Relaxed structures from a DFT study of the gas-phase abstraction Pt(CH3)3Cp + OH → Pt(CH2)(CH3)2Cp + H2O

They can include metastable forms and fragments. Learned potentials proposed many of the starting structures.

The reactants' complex (8 C, 15 H, 1 O and 1 Pt atoms, doublet), relaxed in ωB97X-D3(BJ):
25
pbc="F F F"
Pt 0.122 -0.168 -0.094
C 1.312 -0.064 1.579
H 2.308 0.342 1.353
H 1.438 -1.076 1.995
H 0.834 0.568 2.343
C 1.206 1.358 -0.945
H 2.138 1.566 -0.399
H 1.469 1.093 -1.981
H 0.599 2.278 -0.975
C 1.625 -1.357 -0.817
H 1.583 -2.337 -0.317
H 2.617 -0.917 -0.648
H 1.481 -1.496 -1.9
C -1.696 -1.4 0.614
H -1.623 -2.217 1.331
C -1.959 -0.02 0.922
H -2.077 0.406 1.917
C -2.022 0.701 -0.297
H -2.205 1.771 -0.392
C -1.801 -0.224 -1.377
H -1.816 0.013 -2.44
C -1.629 -1.516 -0.805
H -1.436 -2.435 -1.359
O -0.644 2.763 1.525
H 0.177 2.367 1.167
